Relaxed structures from a DFT study of the reaction NH2* + H2S → SH* + NH3 (surface group's replacement) on AlN(10-10), with one NH2 on each top Al and one H on each top N

They can include metastable forms, forms that only their symmetry keeps from distorting, and reference structures, such as a clean host or a free molecule. Many lattices were held, and may come from another functional. Learned potentials proposed many of the starting structures, and made any amorphous part.

A slab (48 Al, 38 H, 60 N and 1 S atoms), relaxed in r2SCAN+rVV10 with the first 72 atoms held:
147
Lattice="10.556 0 0 -4.6852 8.7729 0 0 0 27.5" pbc="T T F"
H 1.182 0.505 6
H 3.919 1.971 6
H 6.657 3.428 6
H -1.161 4.895 6
H 1.577 6.352 6
H 4.315 7.818 6
H 2.739 0.37 6.476
H 5.476 1.83 6.475
H 8.215 3.294 6.476
H 0.396 4.754 6.476
H 3.135 6.218 6.476
H 5.872 7.679 6.476
N 1.778 0.233 6.77
N 4.515 1.695 6.77
N 7.253 3.156 6.771
N -0.566 4.62 6.77
N 2.173 6.081 6.771
N 4.91 7.544 6.77
H 8.093 1.277 7.665
H 0.274 2.738 7.665
H 3.012 4.201 7.665
H 5.75 5.662 7.665
H -2.068 7.125 7.665
H 0.67 8.586 7.665
Al 1.391 0.721 8.49
Al 4.128 2.183 8.49
Al 6.866 3.645 8.49
Al -0.952 5.107 8.49
Al 1.786 6.569 8.49
Al 4.524 8.031 8.49
N 8.298 0.921 8.607
N 0.48 2.384 8.607
N 3.218 3.846 8.607
N 5.956 5.308 8.607
N -1.863 6.77 8.607
N 0.875 8.232 8.607
N 3.023 0.95 9.423
N 5.761 2.412 9.423
N -2.057 3.875 9.423
N 0.681 5.337 9.423
N 3.418 6.799 9.423
N -4.4 8.261 9.423
Al 6.633 0.752 9.457
Al 9.371 2.214 9.457
Al 1.553 3.676 9.457
Al 4.29 5.138 9.457
Al 7.028 6.6 9.457
Al -0.79 8.062 9.457
Al 0.003 0.001 11.213
N 6.924 0.212 11.232
Al 2.741 1.463 11.213
N -0.894 1.674 11.232
Al 5.479 2.925 11.213
N 1.843 3.136 11.232
Al -2.339 4.387 11.213
N 4.581 4.598 11.232
Al 0.398 5.849 11.213
N -3.237 6.06 11.232
Al 3.136 7.311 11.213
N -0.499 7.522 11.232
Al 5.278 0.001 12.131
N 1.648 0.213 12.116
Al 8.016 1.463 12.131
N 4.386 1.676 12.116
Al 0.198 2.925 12.131
N 7.124 3.138 12.116
Al 2.936 4.387 12.131
N -0.694 4.6 12.116
Al 5.673 5.849 12.131
N 2.043 6.062 12.116
Al -2.145 7.311 12.131
N 4.781 7.524 12.116
Al 1.369 0.732 13.904
N 8.295 0.944 13.918
Al 4.107 2.194 13.905
N 0.477 2.406 13.918
Al 6.844 3.656 13.904
N 3.215 3.869 13.919
Al -0.974 5.118 13.904
N 5.953 5.331 13.918
Al 1.764 6.58 13.903
N -1.866 6.792 13.918
Al 4.502 8.043 13.904
N 0.872 8.255 13.918
Al 6.649 0.733 14.819
N 3.015 0.943 14.803
Al -1.168 2.194 14.82
N 5.753 2.406 14.804
Al 1.57 3.655 14.82
N 8.489 3.866 14.803
Al 4.308 5.119 14.819
N 0.673 5.328 14.8
Al -3.51 6.58 14.819
N 3.41 6.791 14.8
Al -0.774 8.042 14.82
N -4.407 8.253 14.802
Al 10.543 0.022 16.576
N 6.931 0.22 16.606
Al 2.726 1.478 16.579
N -0.883 1.682 16.607
Al 5.461 2.946 16.579
N 1.853 3.139 16.609
Al 8.199 4.407 16.577
N 4.59 4.608 16.61
Al 0.38 5.87 16.573
N -3.23 6.067 16.608
Al 3.116 7.333 16.573
N -0.494 7.53 16.608
N 1.652 0.187 17.429
N 4.391 1.651 17.427
N 7.126 3.116 17.43
N -0.691 4.576 17.419
N 2.045 6.04 17.418
N 4.781 7.505 17.422
Al 8.04 1.45 17.538
Al 0.219 2.916 17.54
Al 2.951 4.378 17.533
Al 5.693 5.847 17.536
Al -2.124 7.296 17.544
Al 0.615 8.76 17.54
H 1.442 0.546 18.372
H 4.191 2.018 18.368
H 6.93 3.438 18.386
H -0.898 4.939 18.361
H 1.833 6.401 18.36
H 4.569 7.865 18.364
N 8.413 0.959 19.257
N 0.602 2.442 19.263
N 3.365 3.909 19.261
N 6.047 5.39 19.276
N -1.726 6.778 19.252
N 1.002 8.243 19.252
H 4.296 4.247 19.506
H 9.375 1.092 19.556
H 1.559 2.569 19.577
H 7.025 5.419 19.551
H -0.766 6.929 19.552
H 1.957 8.434 19.55
H 7.814 1.288 20.008
H -0.008 2.709 20.026
H 2.744 4.189 20.013
H 5.52 5.802 20.039
H -2.33 6.999 20.034
H 0.398 8.524 20.015
H 4.848 2.721 20.7
S 5.944 2.703 21.486
H 5.537 1.606 22.145

A slab (48 Al, 38 H, 60 N and 1 S atoms), relaxed in r2SCAN+rVV10 with the first 72 atoms held:
147
Lattice="10.556 0 0 -4.6852 8.7729 0 0 0 27.5" pbc="T T F"
H 1.182 0.505 6
H 3.919 1.971 6
H 6.657 3.428 6
H -1.161 4.895 6
H 1.577 6.352 6
H 4.315 7.818 6
H 2.739 0.37 6.476
H 5.476 1.83 6.475
H 8.215 3.294 6.476
H 0.396 4.754 6.476
H 3.135 6.218 6.476
H 5.872 7.679 6.476
N 1.778 0.233 6.77
N 4.515 1.695 6.77
N 7.253 3.156 6.771
N -0.566 4.62 6.77
N 2.173 6.081 6.771
N 4.91 7.544 6.77
H 8.093 1.277 7.665
H 0.274 2.738 7.665
H 3.012 4.201 7.665
H 5.75 5.662 7.665
H -2.068 7.125 7.665
H 0.67 8.586 7.665
Al 1.391 0.721 8.49
Al 4.128 2.183 8.49
Al 6.866 3.645 8.49
Al -0.952 5.107 8.49
Al 1.786 6.569 8.49
Al 4.524 8.031 8.49
N 8.298 0.921 8.607
N 0.48 2.384 8.607
N 3.218 3.846 8.607
N 5.956 5.308 8.607
N -1.863 6.77 8.607
N 0.875 8.232 8.607
N 3.023 0.95 9.423
N 5.761 2.412 9.423
N -2.057 3.875 9.423
N 0.681 5.337 9.423
N 3.418 6.799 9.423
N -4.4 8.261 9.423
Al 6.633 0.752 9.457
Al 9.371 2.214 9.457
Al 1.553 3.676 9.457
Al 4.29 5.138 9.457
Al 7.028 6.6 9.457
Al -0.79 8.062 9.457
Al 0.003 0.001 11.213
N 6.924 0.212 11.232
Al 2.741 1.463 11.213
N -0.894 1.674 11.232
Al 5.479 2.925 11.213
N 1.843 3.136 11.232
Al -2.339 4.387 11.213
N 4.581 4.598 11.232
Al 0.398 5.849 11.213
N -3.237 6.06 11.232
Al 3.136 7.311 11.213
N -0.499 7.522 11.232
Al 5.278 0.001 12.131
N 1.648 0.213 12.116
Al 8.016 1.463 12.131
N 4.386 1.676 12.116
Al 0.198 2.925 12.131
N 7.124 3.138 12.116
Al 2.936 4.387 12.131
N -0.694 4.6 12.116
Al 5.673 5.849 12.131
N 2.043 6.062 12.116
Al -2.145 7.311 12.131
N 4.781 7.524 12.116
Al 1.37 0.734 13.908
N 8.298 0.944 13.916
Al 4.107 2.197 13.906
N 0.474 2.405 13.92
Al 6.847 3.657 13.908
N 3.214 3.869 13.919
Al -0.976 5.115 13.903
N 5.953 5.33 13.92
Al 1.766 6.579 13.902
N -1.87 6.79 13.916
Al 4.507 8.043 13.903
N 0.871 8.254 13.916
Al 6.651 0.739 14.803
N 3.019 0.948 14.809
Al -1.17 2.192 14.827
N 5.752 2.407 14.807
Al 1.57 3.651 14.822
N -2.064 3.868 14.812
Al 4.309 5.114 14.823
N 0.672 5.326 14.796
Al -3.513 6.578 14.825
N 3.414 6.79 14.796
Al -0.783 8.044 14.803
N -4.405 8.253 14.805
Al -0.003 0.021 16.583
N 6.931 0.218 16.586
Al 2.727 1.488 16.593
N 9.661 1.671 16.613
Al 5.469 2.945 16.592
N 1.847 3.138 16.61
Al 8.193 4.403 16.593
N 4.584 4.595 16.612
Al 0.371 5.866 16.559
N -3.234 6.065 16.614
Al 3.136 7.342 16.561
N -0.509 7.522 16.589
N 1.662 0.195 17.431
N 4.4 1.646 17.443
N 7.134 3.101 17.437
N -0.685 4.581 17.428
N 2.04 6.066 17.386
N 4.794 7.499 17.419
Al 0.605 8.757 17.438
Al 2.936 4.384 17.538
Al -2.144 7.3 17.54
Al 8.033 1.438 17.554
Al 0.213 2.894 17.554
Al 5.685 5.82 17.563
H 1.429 0.599 18.357
H 4.335 1.911 18.447
H 6.951 3.495 18.377
H -0.804 4.893 18.397
H 1.886 6.298 18.367
H 4.567 7.812 18.371
N 8.216 0.825 19.267
N 0.527 2.323 19.251
N 2.964 4.137 19.323
N 6.034 5.289 19.256
N -1.767 6.911 19.299
N 0.847 8.288 19.279
H 1.816 8.083 19.532
H 0.184 7.551 19.566
H 9.142 0.774 19.674
H 1.297 2.844 19.675
H -2.12 6.04 19.682
H 3.547 3.441 19.796
H 5.425 4.65 19.759
H 5.335 0.401 19.874
H -0.228 2.295 19.926
H 3.002 4.958 19.917
H 6.447 5.912 19.936
H 7.604 1.214 19.986
H -2.007 7.626 19.981
S 5.297 2.206 20.739
H 4.453 1.76 21.68

A slab (48 Al, 38 H, 60 N and 1 S atoms), relaxed in r2SCAN+rVV10 with the first 72 atoms held:
147
Lattice="10.556 0 0 -4.6852 8.7729 0 0 0 27.5" pbc="T T F"
H 1.182 0.505 6
H 3.919 1.971 6
H 6.657 3.428 6
H -1.161 4.895 6
H 1.577 6.352 6
H 4.315 7.818 6
H 2.739 0.37 6.476
H 5.476 1.83 6.475
H 8.215 3.294 6.476
H 0.396 4.754 6.476
H 3.135 6.218 6.476
H 5.872 7.679 6.476
N 1.778 0.233 6.77
N 4.515 1.695 6.77
N 7.253 3.156 6.77
N -0.566 4.62 6.77
N 2.173 6.081 6.771
N 4.91 7.544 6.77
H 8.093 1.277 7.665
H 0.274 2.738 7.665
H 3.012 4.201 7.665
H 5.75 5.662 7.665
H -2.068 7.125 7.665
H 0.67 8.586 7.665
Al 1.391 0.721 8.49
Al 4.128 2.183 8.49
Al 6.866 3.645 8.49
Al -0.952 5.107 8.49
Al 1.786 6.569 8.49
Al 4.524 8.031 8.49
N 8.298 0.921 8.607
N 0.48 2.384 8.607
N 3.218 3.846 8.607
N 5.956 5.308 8.607
N -1.863 6.77 8.607
N 0.875 8.232 8.607
N 3.023 0.95 9.423
N 5.761 2.412 9.423
N -2.057 3.875 9.423
N 0.681 5.337 9.423
N 3.418 6.799 9.423
N -4.4 8.261 9.423
Al 6.633 0.752 9.457
Al 9.371 2.214 9.457
Al 1.553 3.676 9.457
Al 4.29 5.138 9.457
Al 7.028 6.6 9.457
Al -0.79 8.062 9.457
Al 0.003 0.001 11.213
N 6.924 0.212 11.232
Al 2.741 1.463 11.213
N -0.894 1.674 11.232
Al 5.479 2.925 11.213
N 1.843 3.136 11.232
Al -2.339 4.387 11.213
N 4.581 4.598 11.232
Al 0.398 5.849 11.213
N -3.237 6.06 11.232
Al 3.136 7.311 11.213
N -0.499 7.522 11.232
Al 5.278 0.001 12.131
N 1.648 0.213 12.116
Al 8.016 1.463 12.131
N 4.386 1.676 12.116
Al 0.198 2.925 12.131
N 7.124 3.138 12.116
Al 2.936 4.387 12.131
N -0.694 4.6 12.116
Al 5.673 5.849 12.131
N 2.043 6.062 12.116
Al -2.145 7.311 12.131
N 4.781 7.524 12.116
Al 1.37 0.734 13.909
N 8.297 0.944 13.916
Al 4.107 2.197 13.906
N 0.474 2.405 13.92
Al 6.846 3.657 13.908
N 3.213 3.868 13.918
Al -0.976 5.116 13.903
N 5.953 5.33 13.92
Al 1.766 6.579 13.901
N -1.869 6.79 13.916
Al 4.508 8.043 13.903
N 0.871 8.254 13.916
Al 6.65 0.739 14.804
N 3.018 0.948 14.811
Al -1.17 2.192 14.827
N 5.752 2.407 14.807
Al 1.57 3.651 14.822
N -2.063 3.868 14.809
Al 4.308 5.113 14.823
N 0.673 5.326 14.795
Al -3.512 6.579 14.826
N 3.414 6.789 14.794
Al -0.782 8.045 14.804
N -4.405 8.254 14.807
Al -0.003 0.023 16.585
N 6.931 0.22 16.587
Al 2.73 1.487 16.597
N 9.661 1.673 16.616
Al 5.466 2.945 16.593
N 1.848 3.138 16.609
Al 8.194 4.401 16.588
N 4.582 4.595 16.612
Al 0.372 5.867 16.558
N -3.232 6.063 16.616
Al 3.135 7.341 16.558
N -0.508 7.523 16.59
N 1.664 0.192 17.435
N 7.133 3.106 17.433
N -0.685 4.581 17.425
N 2.039 6.064 17.385
N 4.791 7.5 17.416
Al 0.606 8.757 17.442
N 4.4 1.647 17.451
Al 2.938 4.386 17.541
Al -2.141 7.296 17.543
Al 8.03 1.444 17.553
Al 0.216 2.898 17.552
Al 5.685 5.824 17.556
H 1.431 0.586 18.365
H 6.931 3.51 18.365
H -0.805 4.898 18.391
H 1.897 6.317 18.362
H 4.568 7.813 18.369
H 4.329 1.897 18.461
N 8.224 0.836 19.268
N 0.522 2.334 19.254
N 3.035 4.155 19.316
N 6.011 5.271 19.256
N -1.766 6.88 19.295
N 0.867 8.271 19.271
H 1.839 8.08 19.523
H 0.222 7.52 19.56
H 9.152 0.812 19.676
H 1.345 2.774 19.666
H 5.215 4.841 19.721
H -2.111 6.011 19.685
H 3.559 3.45 19.844
H 5.322 0.374 19.894
H -0.214 2.354 19.949
H 6.452 5.888 19.924
H 7.597 1.184 19.992
H 2.664 4.82 19.982
H -1.957 7.589 19.997
H 5.977 2.781 20.428
S 4.982 2.008 20.892

A slab (48 Al, 38 H, 60 N and 1 S atoms), relaxed in r2SCAN+rVV10 with the first 72 atoms held:
147
Lattice="10.556 0 0 -4.6852 8.7729 0 0 0 27.5" pbc="T T F"
H 1.182 0.505 6
H 3.919 1.971 6
H 6.657 3.428 6
H -1.161 4.895 6
H 1.577 6.352 6
H 4.315 7.818 6
H 2.739 0.37 6.476
H 5.476 1.83 6.475
H 8.215 3.294 6.476
H 0.396 4.754 6.476
H 3.135 6.218 6.476
H 5.872 7.679 6.476
N 1.778 0.233 6.77
N 4.515 1.695 6.77
N 7.253 3.156 6.771
N -0.566 4.62 6.77
N 2.173 6.081 6.771
N 4.91 7.544 6.77
H 8.093 1.277 7.665
H 0.274 2.738 7.665
H 3.012 4.201 7.665
H 5.75 5.662 7.665
H -2.068 7.125 7.665
H 0.67 8.586 7.665
Al 1.391 0.721 8.49
Al 4.128 2.183 8.49
Al 6.866 3.645 8.49
Al -0.952 5.107 8.49
Al 1.786 6.569 8.49
Al 4.524 8.031 8.49
N 8.298 0.921 8.607
N 0.48 2.384 8.607
N 3.218 3.846 8.607
N 5.956 5.308 8.607
N -1.863 6.77 8.607
N 0.875 8.232 8.607
N 3.023 0.95 9.423
N 5.761 2.412 9.423
N -2.057 3.875 9.423
N 0.681 5.337 9.423
N 3.418 6.799 9.423
N -4.4 8.261 9.423
Al 6.633 0.752 9.457
Al 9.371 2.214 9.457
Al 1.553 3.676 9.457
Al 4.29 5.138 9.457
Al 7.028 6.6 9.457
Al -0.79 8.062 9.457
Al 0.003 0.001 11.213
N 6.924 0.212 11.232
Al 2.741 1.463 11.213
N -0.894 1.674 11.232
Al 5.479 2.925 11.213
N 1.843 3.136 11.232
Al -2.339 4.387 11.213
N 4.581 4.598 11.232
Al 0.398 5.849 11.213
N -3.237 6.06 11.232
Al 3.136 7.311 11.213
N -0.499 7.522 11.232
Al 5.278 0.001 12.131
N 1.648 0.213 12.116
Al 8.016 1.463 12.131
N 4.386 1.676 12.116
Al 0.198 2.925 12.131
N 7.124 3.138 12.116
Al 2.936 4.387 12.131
N -0.694 4.6 12.116
Al 5.673 5.849 12.131
N 2.043 6.062 12.116
Al -2.145 7.311 12.131
N 4.781 7.524 12.116
Al 1.369 0.732 13.901
N 8.294 0.941 13.919
Al 4.109 2.195 13.904
N 0.477 2.407 13.916
Al 6.846 3.658 13.902
N 3.215 3.869 13.918
Al -0.972 5.118 13.906
N 5.95 5.33 13.919
Al 1.765 6.582 13.904
N -1.865 6.79 13.92
Al 4.504 8.04 13.908
N 0.871 8.256 13.921
Al 6.651 0.732 14.82
N 3.017 0.94 14.797
Al -1.169 2.193 14.819
N 5.757 2.405 14.801
Al 1.567 3.658 14.816
N -2.065 3.865 14.799
Al 4.304 5.12 14.822
N 0.675 5.334 14.805
Al -3.512 6.578 14.823
N 3.405 6.792 14.807
Al -0.776 8.039 14.818
N -4.402 8.254 14.797
Al -0.004 0.022 16.573
N 6.917 0.214 16.621
Al 2.708 1.486 16.562
N -0.889 1.677 16.6
Al 5.479 2.964 16.569
N 1.844 3.141 16.599
Al 8.201 4.398 16.577
N 4.586 4.602 16.609
Al 0.387 5.862 16.585
N -3.232 6.055 16.608
Al 3.124 7.328 16.588
N -0.495 7.525 16.618
N 1.669 0.185 17.43
N 4.382 1.683 17.388
N 7.137 3.102 17.435
N -0.686 4.569 17.408
N 2.05 6.038 17.447
N 4.799 7.499 17.395
Al 5.266 0.013 17.493
Al 0.21 2.906 17.535
Al 2.957 4.358 17.545
Al 5.686 5.838 17.544
Al 8.047 1.434 17.554
Al -2.137 7.279 17.552
H -0.858 4.954 18.348
H 4.589 7.892 18.326
H 1.437 0.562 18.364
H 4.193 1.94 18.358
H 6.953 3.493 18.373
H 1.902 6.327 18.422
N 8.448 0.874 19.228
N -1.844 6.636 19.242
N 0.528 2.357 19.25
N 3.154 4.012 19.312
N 5.928 5.295 19.274
H 9.372 0.991 19.623
H 1.396 2.756 19.603
H 5.052 4.906 19.628
H -2.5 5.945 19.59
S 0.655 8.496 19.742
H 3.701 3.327 19.814
H 7.849 0.379 19.869
H 5.882 0.939 19.936
H -0.182 2.55 19.948
H 2.512 4.47 19.961
H 6.216 5.989 19.955
H -1.619 7.275 19.995
H -0.02 5.655 20.388
N 0.809 5.365 20.909
H 1.073 6.171 21.467
H 0.51 4.639 21.552

A slab (48 Al, 38 H, 60 N and 1 S atoms), relaxed in r2SCAN+rVV10 with the first 72 atoms held:
147
Lattice="10.556 0 0 -4.6852 8.7729 0 0 0 27.5" pbc="T T F"
H 1.182 0.505 6
H 3.919 1.971 6
H 6.657 3.428 6
H -1.161 4.895 6
H 1.577 6.352 6
H 4.315 7.818 6
H 2.739 0.37 6.476
H 5.476 1.83 6.475
H 8.215 3.294 6.476
H 0.396 4.754 6.476
H 3.135 6.218 6.476
H 5.872 7.679 6.476
N 1.778 0.233 6.77
N 4.515 1.695 6.77
N 7.253 3.156 6.771
N -0.566 4.62 6.77
N 2.173 6.081 6.771
N 4.91 7.544 6.77
H 8.093 1.277 7.665
H 0.274 2.738 7.665
H 3.012 4.201 7.665
H 5.75 5.662 7.665
H -2.068 7.125 7.665
H 0.67 8.586 7.665
Al 1.391 0.721 8.49
Al 4.128 2.183 8.49
Al 6.866 3.645 8.49
Al -0.952 5.107 8.49
Al 1.786 6.569 8.49
Al 4.524 8.031 8.49
N 8.298 0.921 8.607
N 0.48 2.384 8.607
N 3.218 3.846 8.607
N 5.956 5.308 8.607
N -1.863 6.77 8.607
N 0.875 8.232 8.607
N 3.023 0.95 9.423
N 5.761 2.412 9.423
N -2.057 3.875 9.423
N 0.681 5.337 9.423
N 3.418 6.799 9.423
N -4.4 8.261 9.423
Al 6.633 0.752 9.457
Al 9.371 2.214 9.457
Al 1.553 3.676 9.457
Al 4.29 5.138 9.457
Al 7.028 6.6 9.457
Al -0.79 8.062 9.457
Al 0.003 0.001 11.213
N 6.924 0.212 11.232
Al 2.741 1.463 11.213
N -0.894 1.674 11.232
Al 5.479 2.925 11.213
N 1.843 3.136 11.232
Al -2.339 4.387 11.213
N 4.581 4.598 11.232
Al 0.398 5.849 11.213
N -3.237 6.06 11.232
Al 3.136 7.311 11.213
N -0.499 7.522 11.232
Al 5.278 0.001 12.131
N 1.648 0.213 12.116
Al 8.016 1.463 12.131
N 4.386 1.676 12.116
Al 0.198 2.925 12.131
N 7.124 3.138 12.116
Al 2.936 4.387 12.131
N -0.694 4.6 12.116
Al 5.673 5.849 12.131
N 2.043 6.062 12.116
Al -2.145 7.311 12.131
N 4.781 7.524 12.116
Al 1.369 0.732 13.904
N 8.294 0.944 13.918
Al 4.108 2.194 13.905
N 0.478 2.407 13.917
Al 6.845 3.656 13.905
N 3.215 3.869 13.919
Al -0.974 5.119 13.904
N 5.953 5.33 13.919
Al 1.764 6.58 13.904
N -1.865 6.793 13.919
Al 4.502 8.042 13.903
N 0.872 8.255 13.919
Al 6.649 0.733 14.821
N 3.016 0.942 14.801
Al -1.168 2.194 14.817
N 5.754 2.406 14.805
Al 1.569 3.657 14.819
N -2.066 3.867 14.804
Al 4.307 5.118 14.821
N 0.671 5.329 14.802
Al -3.51 6.58 14.819
N 3.41 6.79 14.8
Al -0.772 8.043 14.82
N -4.407 8.252 14.799
Al 10.542 0.022 16.571
N 6.929 0.221 16.609
Al 2.723 1.484 16.574
N -0.884 1.681 16.601
Al 5.463 2.942 16.581
N 1.851 3.144 16.607
Al 8.199 4.406 16.579
N 4.592 4.603 16.612
Al 0.381 5.87 16.576
N -3.229 6.066 16.611
Al 3.116 7.334 16.572
N -0.492 7.529 16.61
N 1.65 0.19 17.42
N 4.387 1.653 17.425
N 7.13 3.111 17.433
N -0.691 4.576 17.427
N 2.046 6.04 17.416
N 4.782 7.502 17.416
Al 8.045 1.443 17.541
Al 0.219 2.909 17.538
Al 2.952 4.379 17.538
Al 5.689 5.842 17.534
Al -2.125 7.305 17.538
Al 0.612 8.762 17.546
H 1.439 0.558 18.359
H 4.169 2.016 18.365
H 6.945 3.45 18.385
H -0.895 4.911 18.377
H 1.847 6.406 18.359
H 4.564 7.861 18.357
N 8.446 0.919 19.244
N 0.609 2.406 19.25
N 3.321 3.894 19.257
N 6.054 5.397 19.285
N -1.768 6.824 19.268
N 1.007 8.278 19.26
H 9.425 1.019 19.499
H 1.563 2.555 19.564
H 4.263 4.066 19.591
H 7.015 5.611 19.553
H -0.796 6.856 19.558
H 1.952 8.457 19.591
H 7.91 1.284 20.027
H -0.008 2.611 20.026
H 2.694 4.122 20.019
H 5.453 5.8 19.998
H -2.316 7.19 20.038
H 0.369 8.393 20.035
H 6.166 3.719 20.536
H 5.567 1.859 20.578
S 6.17 2.696 21.442

A slab (48 Al, 38 H, 60 N and 1 S atoms), relaxed in r2SCAN+rVV10 with the first 72 atoms held:
147
Lattice="10.556 0 0 -4.6852 8.7729 0 0 0 27.5" pbc="T T F"
H 1.182 0.505 6
H 3.919 1.971 6
H 6.657 3.428 6
H -1.161 4.895 6
H 1.577 6.352 6
H 4.315 7.818 6
H 2.739 0.37 6.476
H 5.476 1.83 6.475
H 8.215 3.294 6.476
H 0.396 4.754 6.476
H 3.135 6.218 6.476
H 5.872 7.679 6.476
N 1.778 0.233 6.77
N 4.515 1.695 6.77
N 7.253 3.156 6.771
N -0.566 4.62 6.77
N 2.173 6.081 6.771
N 4.91 7.544 6.77
H 8.093 1.277 7.665
H 0.274 2.738 7.665
H 3.012 4.201 7.665
H 5.75 5.662 7.665
H -2.068 7.125 7.665
H 0.67 8.586 7.665
Al 1.391 0.721 8.49
Al 4.128 2.183 8.49
Al 6.866 3.645 8.49
Al -0.952 5.107 8.49
Al 1.786 6.569 8.49
Al 4.524 8.031 8.49
N 8.298 0.921 8.607
N 0.48 2.384 8.607
N 3.218 3.846 8.607
N 5.956 5.308 8.607
N -1.863 6.77 8.607
N 0.875 8.232 8.607
N 3.023 0.95 9.423
N 5.761 2.412 9.423
N -2.057 3.875 9.423
N 0.681 5.337 9.423
N 3.418 6.799 9.423
N -4.4 8.261 9.423
Al 6.633 0.752 9.457
Al 9.371 2.214 9.457
Al 1.553 3.676 9.457
Al 4.29 5.138 9.457
Al 7.028 6.6 9.457
Al -0.79 8.062 9.457
Al 0.003 0.001 11.213
N 6.924 0.212 11.232
Al 2.741 1.463 11.213
N -0.894 1.674 11.232
Al 5.479 2.925 11.213
N 1.843 3.136 11.232
Al -2.339 4.387 11.213
N 4.581 4.598 11.232
Al 0.398 5.849 11.213
N -3.237 6.06 11.232
Al 3.136 7.311 11.213
N -0.499 7.522 11.232
Al 5.278 0.001 12.131
N 1.648 0.213 12.116
Al 8.016 1.463 12.131
N 4.386 1.676 12.116
Al 0.198 2.925 12.131
N 7.124 3.138 12.116
Al 2.936 4.387 12.131
N -0.694 4.6 12.116
Al 5.673 5.849 12.131
N 2.043 6.062 12.116
Al -2.145 7.311 12.131
N 4.781 7.524 12.116
Al 1.369 0.732 13.904
N 8.295 0.944 13.918
Al 4.107 2.194 13.904
N 0.477 2.407 13.918
Al 6.845 3.656 13.905
N 3.215 3.869 13.919
Al -0.974 5.118 13.904
N 5.953 5.33 13.919
Al 1.764 6.58 13.904
N -1.866 6.792 13.918
Al 4.502 8.042 13.904
N 0.872 8.255 13.917
Al 6.649 0.733 14.818
N 3.016 0.943 14.801
Al -1.168 2.194 14.818
N 5.753 2.406 14.804
Al 1.569 3.656 14.82
N -2.066 3.867 14.804
Al 4.308 5.118 14.821
N 0.672 5.328 14.802
Al -3.51 6.58 14.82
N 3.411 6.79 14.8
Al -0.773 8.043 14.818
N -4.407 8.252 14.8
Al 10.541 0.022 16.572
N 6.93 0.219 16.604
Al 2.726 1.483 16.576
N -0.886 1.682 16.604
Al 5.461 2.941 16.581
N 1.852 3.142 16.609
Al 8.2 4.407 16.579
N 4.591 4.604 16.614
Al 0.381 5.87 16.575
N -3.23 6.066 16.61
Al 3.117 7.332 16.573
N -0.493 7.529 16.604
N 1.65 0.191 17.42
N 4.39 1.649 17.426
N 7.129 3.113 17.429
N -0.691 4.577 17.427
N 2.045 6.04 17.419
N 4.783 7.502 17.42
Al 8.04 1.444 17.538
Al 0.219 2.911 17.539
Al 2.951 4.378 17.539
Al 5.691 5.842 17.535
Al -2.124 7.305 17.536
Al 0.614 8.759 17.542
H 1.441 0.55 18.362
H 4.185 2.014 18.368
H 6.944 3.438 18.386
H -0.891 4.924 18.375
H 1.836 6.398 18.363
H 4.563 7.869 18.358
N 8.424 0.932 19.247
N 0.6 2.415 19.257
N 3.341 3.886 19.255
N 6.062 5.395 19.29
N -1.757 6.826 19.265
N 0.992 8.242 19.253
H 9.385 1.069 19.547
H 7.032 5.592 19.541
H -0.784 6.932 19.544
H 1.953 8.406 19.546
H 1.557 2.539 19.57
H 4.278 4.122 19.567
H 7.819 1.228 20.007
H -0.011 2.657 20.028
H 2.716 4.09 20.025
H 5.487 5.833 20.005
H -2.319 7.183 20.029
H 0.406 8.557 20.017
H 6.105 3.737 20.527
S 6.029 2.704 21.424
H 7.131 3.106 22.075
